Relaxed structures: P6/mmm CoSn(10-10) on R-3m YOF(0001)

4 cells of CoSn(10-10) on 7 of YOF(0001), with [1-21-3] along [10-10]; the film is strained by +2.0% and −2.5% in the plane and +0.4% along its normal. The learned potential PET-MAD placed the film on the substrate, for up to three pairs of terminations. DFT then relaxed up to 6 Å on each side of the interface, with the rest of the substrate held and the rest of the film rigid, and the same atoms of each slab alone.

The interface (36 Co, 42 F, 42 O, 36 Sn and 42 Y atoms), relaxed in r2SCAN+rVV10:
198
Lattice="0 6.5576 0 -13.2511 -3.2788 0 0 0 46.08" pbc="T T F"
F -11.356 -2.182 7.125
F -13.249 1.097 7.125
F -9.463 1.097 7.125
F -5.676 1.097 7.125
F -1.891 1.097 7.125
F -7.569 4.375 7.125
F -3.784 4.376 7.125
Y -9.465 -1.093 8.187
Y -5.679 -1.093 8.187
Y -11.358 2.186 8.187
Y -7.572 2.186 8.187
Y -3.786 2.186 8.187
Y 0 2.185 8.187
Y -1.893 5.464 8.187
O -13.25 -3.279 8.758
O -11.357 0 8.758
O -7.571 0 8.758
O -3.784 0 8.758
O -9.464 3.279 8.758
O -5.678 3.279 8.758
O -1.892 3.279 8.758
O -9.464 -1.092 10.444
O -5.678 -1.092 10.444
O -11.358 2.186 10.444
O -7.572 2.186 10.444
O -3.785 2.186 10.444
O 0.001 2.186 10.444
O -1.893 5.465 10.444
Y -11.359 0.001 11.006
Y -7.573 0.001 11.006
Y -3.787 0 11.006
Y -0.001 0 11.006
Y -9.466 3.279 11.006
Y -5.68 3.279 11.006
Y -1.894 3.279 11.006
F -11.358 -2.186 12.065
F -9.465 1.093 12.065
F -5.679 1.093 12.065
F -1.893 1.093 12.065
F -7.572 4.372 12.065
F -3.786 4.372 12.065
F 0 4.372 12.065
F -11.358 0 13.422
F -7.572 0 13.422
F -3.786 0 13.422
F 0 0 13.422
F -9.465 3.279 13.422
F -5.679 3.279 13.422
F -1.893 3.279 13.422
Y -11.358 -2.186 14.468
Y -9.465 1.093 14.468
Y -5.679 1.093 14.468
Y -1.893 1.093 14.468
Y -7.572 4.372 14.468
Y -3.786 4.372 14.468
Y 0 4.372 14.468
O -9.465 -1.093 15.024
O -5.679 -1.093 15.024
O -11.358 2.186 15.024
O -7.572 2.186 15.024
O -3.786 2.186 15.024
O 0 2.186 15.024
O -1.893 5.465 15.024
O -11.358 -2.186 16.741
O -9.465 1.093 16.741
O -5.679 1.093 16.741
O -1.893 1.093 16.741
O -7.572 4.372 16.741
O -3.786 4.372 16.741
O 0 4.372 16.741
Y -9.465 -1.093 17.296
Y -5.679 -1.093 17.296
Y -11.358 2.186 17.296
Y -7.572 2.186 17.296
Y -3.786 2.186 17.296
Y 0 2.186 17.296
Y -1.893 5.465 17.296
F -11.358 0 18.343
F -7.572 0 18.343
F -3.786 0 18.343
F 0 0 18.343
F -9.465 3.279 18.343
F -5.679 3.279 18.343
F -1.893 3.279 18.343
F -9.452 -1.102 19.705
F -5.686 -1.087 19.703
F -11.367 2.184 19.714
F -7.579 2.175 19.701
F -3.777 2.185 19.708
F -0.005 2.205 19.726
F -1.885 5.47 19.705
Y -3.803 0.006 20.745
Y -9.45 3.264 20.741
Y -1.907 3.295 20.75
Y -13.232 -3.25 20.771
Y -11.369 0.007 20.772
Y -7.571 -0.017 20.751
Y -5.671 3.273 20.762
O -11.328 -2.171 21.303
O -9.479 1.065 21.315
O -5.692 1.112 21.315
O -1.89 1.079 21.327
O -7.55 4.34 21.325
O -3.796 4.386 21.29
O -0.015 4.415 21.349
O -7.555 -0.027 22.973
O -3.858 -0.022 22.987
O -9.458 3.246 22.974
O -1.968 3.276 22.975
O -13.171 -3.179 23.082
O -11.416 0 23.059
O -5.599 3.275 23.066
Y -11.253 -2.192 23.582
Y -9.438 1.065 23.58
Y -5.715 1.074 23.596
Y -1.899 1.115 23.563
Y -7.574 4.341 23.595
Y -3.78 4.412 23.564
Y -0.013 4.421 23.589
F -1.875 5.514 24.348
F -9.444 -1.116 24.49
F -7.551 2.176 24.499
F -11.165 2.203 24.746
F -5.908 -1.049 24.795
F -3.665 1.782 24.842
F -0.39 2.563 24.867
Co -10.379 2.508 26.729
Co -6.833 -1.382 26.772
Co -3.656 1.023 26.809
Co -0.384 3.282 26.808
Sn -8.599 0.556 26.94
Sn -11.917 -1.948 27.017
Sn -5.214 3.135 27.017
Sn -2.16 5.336 26.988
Sn -8.604 3.827 27.944
Sn -11.995 1.325 28.132
Sn -5.28 -0.209 28.236
Sn -2.002 2.143 28.245
Co -7.777 -0.521 29.089
Co -9.481 1.624 29.076
Co -11.058 3.54 29.116
Co -6.183 4.106 29.139
Co -1.154 4.374 29.144
Co -12.78 -0.879 29.151
Co -2.845 -0.036 29.166
Co -4.462 1.974 29.174
Sn -10.258 -0.704 29.77
Sn -0.32 0.097 29.81
Sn -7.005 1.814 29.782
Sn -3.665 4.247 29.837
Co -11.914 -1.93 31.331
Co -8.63 0.548 31.32
Co -5.336 3.017 31.344
Co -1.989 5.457 31.35
Sn -6.989 -1.497 31.37
Sn -3.657 0.959 31.388
Sn -10.266 2.587 31.364
Sn -0.333 3.404 31.38
Sn -10.279 -0.687 32.851
Sn -0.341 0.133 32.851
Sn -6.966 1.773 32.851
Sn -3.654 4.232 32.851
Co -12.762 -0.89 33.609
Co -7.794 -0.481 33.61
Co -2.824 -0.07 33.609
Co -9.449 1.569 33.609
Co -4.481 1.978 33.61
Co -11.107 3.617 33.61
Co -6.137 4.028 33.609
Co -1.169 4.437 33.61
Sn -5.31 -0.277 34.401
Sn -11.936 1.363 34.401
Sn -1.998 2.182 34.401
Sn -8.623 3.822 34.401
Sn -11.936 -1.912 35.814
Sn -8.623 0.548 35.814
Sn -5.31 3.007 35.814
Sn -1.997 5.466 35.814
Co -6.969 -1.503 35.905
Co -3.656 0.956 35.905
Co -10.282 2.596 35.905
Co -0.343 3.416 35.905
Sn -5.315 -0.274 37.525
Sn -11.94 1.366 37.525
Sn -2.002 2.185 37.525
Sn -8.627 3.825 37.525
Co -12.726 -0.963 38.006
Co -7.841 -0.406 38.006
Co -2.788 -0.144 38.006
Co -9.413 1.496 38.006
Co -4.528 2.053 38.006
Co -11.154 3.693 38.006
Co -6.101 3.955 38.006
Co -1.215 4.513 38.006
Sn -10.285 -0.683 38.958
Sn -0.346 0.137 38.958
Sn -6.972 1.776 38.958
Sn -3.659 4.235 38.958

The strained slab of P6/mmm CoSn(10-10) alone (36 Co and 36 Sn atoms), relaxed in r2SCAN+rVV10:
72
Lattice="0 6.5576 0 -13.2511 -3.2788 0 0 0 25.6" pbc="T T F"
Sn -11.929 -1.897 6.765
Co -6.959 -1.486 6.764
Sn -8.616 0.562 6.765
Co -3.647 0.973 6.764
Co -10.272 2.612 6.764
Sn -5.304 3.021 6.765
Co -0.334 3.432 6.764
Sn -1.991 5.48 6.765
Sn -5.302 -0.258 8.067
Sn -11.928 1.382 8.067
Sn -1.99 2.201 8.067
Sn -8.615 3.841 8.067
Co -12.768 -0.846 8.999
Co -7.775 -0.488 9
Co -2.829 -0.027 8.999
Co -9.455 1.613 8.999
Co -4.462 1.971 9
Co -11.088 3.61 9
Co -6.142 4.072 8.999
Co -1.15 4.43 9
Sn -10.271 -0.667 9.687
Sn -0.333 0.152 9.687
Sn -6.958 1.792 9.687
Sn -3.646 4.251 9.687
Co -11.928 -1.897 11.227
Sn -6.958 -1.487 11.242
Co -8.615 0.562 11.227
Sn -3.645 0.972 11.242
Sn -10.271 2.611 11.242
Co -5.302 3.021 11.227
Sn -0.332 3.431 11.242
Co -1.989 5.48 11.227
Sn -10.269 -0.669 12.734
Sn -0.331 0.15 12.734
Sn -6.957 1.79 12.734
Sn -3.644 4.249 12.734
Co -12.752 -0.873 13.492
Co -7.784 -0.464 13.493
Co -2.814 -0.053 13.492
Co -9.439 1.587 13.492
Co -4.471 1.995 13.493
Co -11.097 3.635 13.493
Co -6.127 4.046 13.492
Co -1.159 4.455 13.493
Sn -5.3 -0.259 14.284
Sn -11.926 1.38 14.284
Sn -1.988 2.2 14.284
Sn -8.613 3.839 14.284
Sn -11.926 -1.894 15.697
Sn -8.613 0.565 15.697
Sn -5.3 3.024 15.697
Sn -1.987 5.483 15.697
Co -6.959 -1.485 15.788
Co -3.646 0.974 15.788
Co -10.272 2.613 15.788
Co -0.333 3.433 15.788
Sn -5.305 -0.257 17.407
Sn -11.93 1.383 17.407
Sn -1.992 2.203 17.407
Sn -8.617 3.842 17.407
Co -12.716 -0.946 17.889
Co -7.831 -0.388 17.889
Co -2.778 -0.126 17.889
Co -9.403 1.513 17.889
Co -4.518 2.071 17.889
Co -11.144 3.71 17.889
Co -6.091 3.972 17.889
Co -1.205 4.53 17.889
Sn -10.275 -0.666 18.841
Sn -0.336 0.154 18.841
Sn -6.962 1.793 18.841
Sn -3.649 4.252 18.841

The interface (36 Co, 42 F, 42 O, 36 Sn and 42 Y atoms), relaxed in r2SCAN+rVV10:
198
Lattice="0 6.5576 0 -13.2511 -3.2788 0 0 0 46.08" pbc="T T F"
F -11.356 -2.182 7.05
F -13.249 1.097 7.05
F -9.463 1.097 7.05
F -5.676 1.097 7.05
F -1.891 1.097 7.05
F -7.569 4.375 7.05
F -3.784 4.376 7.05
Y -9.465 -1.093 8.113
Y -5.679 -1.093 8.113
Y -11.358 2.186 8.113
Y -7.572 2.186 8.113
Y -3.786 2.186 8.113
Y 0 2.185 8.113
Y -1.893 5.464 8.113
O -13.25 -3.279 8.684
O -11.357 0 8.684
O -7.571 0 8.684
O -3.784 0 8.684
O -9.464 3.279 8.684
O -5.678 3.279 8.684
O -1.892 3.279 8.684
O -9.464 -1.092 10.368
O -5.678 -1.092 10.368
O -11.358 2.186 10.368
O -7.572 2.186 10.368
O -3.785 2.186 10.368
O 0.001 2.186 10.368
O -1.893 5.465 10.368
Y -11.359 0.001 10.931
Y -7.573 0.001 10.931
Y -3.787 0 10.931
Y -0.001 0 10.931
Y -9.466 3.279 10.931
Y -5.68 3.279 10.931
Y -1.894 3.279 10.931
F -11.358 -2.186 11.991
F -9.465 1.093 11.991
F -5.679 1.093 11.991
F -1.893 1.093 11.991
F -7.572 4.372 11.991
F -3.786 4.372 11.991
F 0 4.372 11.991
F -11.358 0 13.347
F -7.572 0 13.347
F -3.786 0 13.347
F 0 0 13.347
F -9.465 3.279 13.347
F -5.679 3.279 13.347
F -1.893 3.279 13.347
Y -11.358 -2.186 14.393
Y -9.465 1.093 14.393
Y -5.679 1.093 14.393
Y -1.893 1.093 14.393
Y -7.572 4.372 14.393
Y -3.786 4.372 14.393
Y 0 4.372 14.393
O -9.465 -1.093 14.949
O -5.679 -1.093 14.949
O -11.358 2.186 14.949
O -7.572 2.186 14.949
O -3.786 2.186 14.949
O 0 2.186 14.949
O -1.893 5.465 14.949
O -11.358 -2.186 16.666
O -9.465 1.093 16.666
O -5.679 1.093 16.666
O -1.893 1.093 16.666
O -7.572 4.372 16.666
O -3.786 4.372 16.666
O 0 4.372 16.666
Y -9.465 -1.093 17.221
Y -5.679 -1.093 17.221
Y -11.358 2.186 17.221
Y -7.572 2.186 17.221
Y -3.786 2.186 17.221
Y 0 2.186 17.221
Y -1.893 5.465 17.221
F -11.358 0 18.268
F -7.572 0 18.268
F -3.786 0 18.268
F 0 0 18.268
F -9.465 3.279 18.268
F -5.679 3.279 18.268
F -1.893 3.279 18.268
F -9.469 -1.093 19.627
F -5.667 -1.099 19.631
F -11.364 2.195 19.637
F -7.569 2.18 19.626
F -3.776 2.186 19.638
F -0.003 2.195 19.639
F -1.893 5.469 19.636
Y -13.249 -3.264 20.689
Y -11.363 0.017 20.68
Y -7.567 -0.008 20.664
Y -3.779 -0.004 20.689
Y -9.465 3.282 20.669
Y -5.67 3.271 20.677
Y -1.893 3.28 20.694
O -11.356 -2.163 21.246
O -9.461 1.091 21.227
O -5.675 1.083 21.233
O -7.568 4.36 21.219
O -1.887 1.092 21.259
O -3.777 4.37 21.258
O -0.011 4.391 21.251
O -11.368 0.041 22.934
O -7.571 -0.018 22.903
O -3.781 0.001 22.94
O -9.469 3.28 22.907
O -5.676 3.264 22.916
O -13.229 -3.259 22.953
O -1.883 3.271 22.955
Y -11.33 -2.148 23.493
Y -9.438 1.087 23.474
Y -5.696 1.084 23.487
Y -1.891 1.084 23.517
Y -7.575 4.351 23.47
Y -3.789 4.371 23.514
Y -0.009 4.399 23.502
F -9.465 -1.077 24.501
F -5.691 -1.123 24.493
F -7.576 2.162 24.496
F -1.897 5.467 24.537
F -13.226 -1.065 24.586
F -11.289 2.248 24.593
F -3.816 2.172 24.552
Sn -7.135 -1.651 27.117
Sn -3.825 0.803 27.083
Sn -10.479 2.422 27.092
Sn -0.518 3.237 27.075
Co -9.589 -1.95 27.917
Co -11.343 0.252 27.947
Co -6.248 0.517 27.939
Co -1.422 1.082 27.946
Co -12.893 2.131 27.942
Co -8.025 2.714 27.909
Co -2.937 2.977 27.954
Co -4.701 5.183 27.951
Sn -12.13 -2.081 28.402
Sn -8.799 0.383 28.415
Sn -5.48 2.848 28.407
Sn -2.169 5.305 28.417
Co -10.455 -0.855 30
Co -0.514 -0.024 30.011
Co -7.145 1.623 30.001
Co -3.83 4.074 30.011
Sn -5.481 -0.426 30.147
Sn -12.114 1.2 30.147
Sn -8.803 3.659 30.125
Sn -2.172 2.025 30.152
Sn -12.108 -2.075 31.522
Sn -8.797 0.383 31.518
Sn -5.487 2.845 31.521
Sn -2.171 5.303 31.525
Co -9.626 -1.869 32.321
Co -11.281 0.181 32.32
Co -6.313 0.59 32.321
Co -1.343 1.001 32.32
Co -12.938 2.229 32.321
Co -7.968 2.64 32.32
Co -3 3.049 32.321
Co -4.656 5.099 32.32
Sn -7.141 -1.665 33.079
Sn -3.828 0.794 33.079
Sn -10.454 2.433 33.079
Sn -0.515 3.253 33.079
Sn -10.457 -0.843 34.568
Co -5.488 -0.431 34.581
Sn -0.519 -0.023 34.568
Co -12.113 1.209 34.581
Sn -7.144 1.616 34.568
Co -2.175 2.028 34.581
Co -8.8 3.668 34.581
Sn -3.832 4.075 34.568
Sn -7.144 -1.664 36.114
Sn -3.831 0.795 36.114
Sn -10.457 2.435 36.114
Sn -0.518 3.255 36.114
Co -9.643 -1.841 36.816
Co -11.268 0.154 36.818
Co -6.33 0.618 36.816
Co -1.33 0.974 36.818
Co -12.956 2.258 36.816
Co -7.955 2.613 36.818
Co -3.018 3.078 36.816
Co -4.643 5.072 36.818
Sn -12.113 -2.075 37.735
Sn -8.8 0.384 37.735
Sn -5.487 2.843 37.735
Sn -2.175 5.302 37.735
Co -10.46 -0.84 39.053
Sn -5.494 -0.433 39.054
Co -0.522 -0.02 39.053
Sn -12.12 1.207 39.054
Co -7.147 1.62 39.053
Sn -2.181 2.026 39.054
Sn -8.807 3.666 39.054
Co -3.835 4.079 39.053

The strained slab of P6/mmm CoSn(10-10) alone (36 Co and 36 Sn atoms), relaxed in r2SCAN+rVV10:
72
Lattice="0 6.5576 0 -13.2511 -3.2788 0 0 0 25.6" pbc="T T F"
Sn -7.121 -1.65 6.845
Sn -3.808 0.81 6.845
Sn -10.434 2.449 6.845
Sn -0.495 3.269 6.845
Co -9.55 -1.938 7.731
Co -11.317 0.278 7.731
Co -6.237 0.521 7.731
Co -1.379 1.098 7.731
Co -12.863 2.161 7.731
Co -8.004 2.737 7.731
Co -2.925 2.981 7.731
Co -4.691 5.196 7.731
Sn -12.09 -2.059 8.195
Sn -8.777 0.4 8.195
Sn -5.465 2.859 8.195
Sn -2.152 5.318 8.195
Co -10.433 -0.83 9.794
Co -0.495 -0.011 9.794
Co -7.121 1.629 9.794
Co -3.808 4.088 9.794
Sn -5.464 -0.42 9.932
Sn -12.09 1.219 9.932
Sn -2.151 2.039 9.932
Sn -8.777 3.678 9.932
Sn -12.089 -2.061 11.308
Sn -8.776 0.399 11.308
Sn -5.463 2.858 11.308
Sn -2.151 5.317 11.308
Co -9.605 -1.856 12.11
Co -11.26 0.195 12.109
Co -6.292 0.604 12.11
Co -1.322 1.014 12.109
Co -12.918 2.243 12.11
Co -7.947 2.654 12.109
Co -2.979 3.063 12.11
Co -4.635 5.113 12.109
Sn -7.12 -1.652 12.867
Sn -3.807 0.807 12.867
Sn -10.433 2.447 12.867
Sn -0.495 3.266 12.867
Sn -10.436 -0.83 14.356
Co -5.467 -0.417 14.37
Sn -0.498 -0.01 14.356
Co -12.092 1.222 14.37
Sn -7.123 1.63 14.356
Co -2.154 2.042 14.37
Co -8.78 3.681 14.37
Sn -3.811 4.089 14.356
Sn -7.123 -1.65 15.903
Sn -3.81 0.809 15.903
Sn -10.436 2.449 15.903
Sn -0.498 3.268 15.903
Co -9.622 -1.827 16.605
Co -11.247 0.167 16.606
Co -6.309 0.632 16.605
Co -1.309 0.987 16.606
Co -12.935 2.271 16.605
Co -7.935 2.627 16.606
Co -2.997 3.091 16.605
Co -4.622 5.086 16.606
Sn -12.092 -2.062 17.523
Sn -8.779 0.397 17.523
Sn -5.466 2.856 17.523
Sn -2.154 5.316 17.523
Co -10.439 -0.826 18.842
Sn -5.473 -0.419 18.842
Co -0.501 -0.006 18.842
Sn -12.099 1.22 18.842
Co -7.126 1.633 18.842
Sn -2.16 2.04 18.842
Sn -8.786 3.679 18.842
Co -3.814 4.092 18.842
